Relaxed point defects in PdGa5 (I4/mcm)

Each is one defect in a periodic cell, named by the atoms that it adds and removes. Nearby atoms may have rearranged, and its site needn't be the most stable one. Unless it was free, the lattice is the bulk crystal's, which may come from another functional.

One interstitial H atom (Ga10HPd2), relaxed in r2SCAN with the lattice free:
13
Lattice="-6.4896 0.0591 0.0001 -6.4305 -6.4306 0.0002 16.0764 16.0765 4.9899" pbc="T T T"
Ga -9.797 -3.259 0.001
Ga -6.581 -0.044 0.001
H -0.121 3.142 1.272
Ga -4.29 -1.026 1.394
Ga -2.383 0.88 1.394
Ga 1.075 1.946 1.375
Ga -1.317 4.338 1.375
Pd -3.366 3.172 2.51
Pd -0.151 6.387 2.51
Ga 4.017 5.434 3.623
Ga 2.171 7.281 3.623
Ga 5.378 8.642 3.632
Ga 7.241 10.504 3.632
